Relaxed surfaces of CuBTe2 (I-42d)

Miller indices refer to the conventional cell with roughly a = 5.7 Å, c = 10.6 Å. A slab's termination, or an adsorbate's site, needn't be the most stable one. Unless it was free, the lattice is the bulk crystal's, which may come from another functional.

A (101) slab (6 B, 6 Cu and 12 Te atoms), relaxed in r2SCAN+rVV10 with the first 8 atoms held:
24
Lattice="5.6514 0 0 -2.8257 6.052 0 0 0 28.4581" pbc="T T F"
Te 1.413 0.434 12.128
B 0 4.733 12.582
Te -1.221 2.89 13.207
B 0 1.047 13.832
Te 1.413 5.346 14.287
Cu 2.826 3.413 15.081
Te 1.221 1.571 15.706
Cu 0 5.78 16.331
Te 1.393 3.086 7.228
Te -1.253 5.547 8.038
B 2.502 1.485 8.254
B -0.042 3.789 8.845
Te 4.308 1.934 9.356
Cu -2.772 6.011 10.041
Te 1.201 4.243 10.704
Cu 2.803 2.385 11.335
Te -1.394 3.848 17.115
B -0.011 2.089 17.582
Te 4.429 0.229 18.198
B 2.885 4.461 18.832
Te 1.491 2.666 19.255
Cu 2.546 0.391 19.831
Cu -0.021 3.988 20.583
Te -2.109 5.074 20.95

A (100) slab (8 B, 8 Cu and 16 Te atoms), relaxed in r2SCAN+rVV10:
32
Lattice="5.6514 0 0 0 10.7037 0 0 0 25.5628" pbc="T T F"
Te 1.419 6.876 7.726
Te 3.893 9.464 8.43
Te 4.47 4.074 8.676
Cu 0.65 9.899 8.713
Te 1.532 1.532 8.786
B 0.327 5.628 9
Cu 2.28 5.449 9.724
Cu 5.571 7.685 9.693
B 2.89 0.044 9.986
B 5.569 2.622 10.066
Te 4.241 1.31 11.315
Te 1.559 9.3 11.3
Te 1.16 4.011 11.431
Te 4.092 6.62 11.494
Cu 2.857 2.774 12.788
B 5.585 5.365 12.788
B 2.759 8.015 12.774
Cu 0.032 10.605 12.775
Te 1.266 6.76 14.069
Te 3.986 9.369 14.132
Te 1.416 1.366 14.248
Te 4.385 4.08 14.262
B 2.744 0.054 15.496
B 0.064 2.632 15.577
Cu 5.105 7.93 15.839
Cu 2.745 5.694 15.87
B 3.153 7.751 16.563
Te 4.358 1.144 16.776
Cu 3.476 3.481 16.85
Te 1.644 9.306 16.887
Te 1.067 3.915 17.133
Te 4.245 6.504 17.837

A (110) slab (10 B, 10 Cu and 20 Te atoms), relaxed in r2SCAN+rVV10 with the first 16 atoms held:
40
Lattice="6.6792 0 0 -1.8974 6.404 0 0 0 32.5143" pbc="T T F"
Te 2.596 5.712 13.124
B 0 0 13.26
Cu 2.391 3.202 13.26
Te 0.042 2.293 13.396
Te -0.907 5.495 15.122
Cu 3.34 0 15.258
B -0.949 3.202 15.258
Te 3.544 2.51 15.394
Te 0.205 2.51 17.12
Cu 0 0 17.256
B 2.391 3.202 17.256
Te 2.433 5.495 17.392
Te 3.382 2.293 19.118
B 3.34 0 19.254
Cu -0.949 3.202 19.254
Te -0.744 5.712 19.39
Te -0.937 5.46 6.732
Te 3.427 2.694 7.364
Cu 2.914 0.216 7.732
B 5.459 3.616 7.8
Cu -1.762 6.242 9.046
Te 0.143 2.458 9.109
B 2.301 3.223 9.281
Te 2.454 5.511 9.424
Te 3.349 2.309 11.125
B 3.36 0.019 11.273
Cu 5.699 3.195 11.271
Te -0.73 5.718 11.362
B 0.02 0.019 21.241
Cu 2.36 3.195 21.243
Te 2.61 5.718 21.152
Te 0.009 2.309 21.389
Te -0.886 5.511 23.091
B 5.64 3.223 23.233
Te 3.483 2.458 23.405
Cu 1.577 6.242 23.468
B 2.12 3.616 24.715
Cu 6.253 0.216 24.783
Te 0.087 2.694 25.15
Te 2.402 5.46 25.783
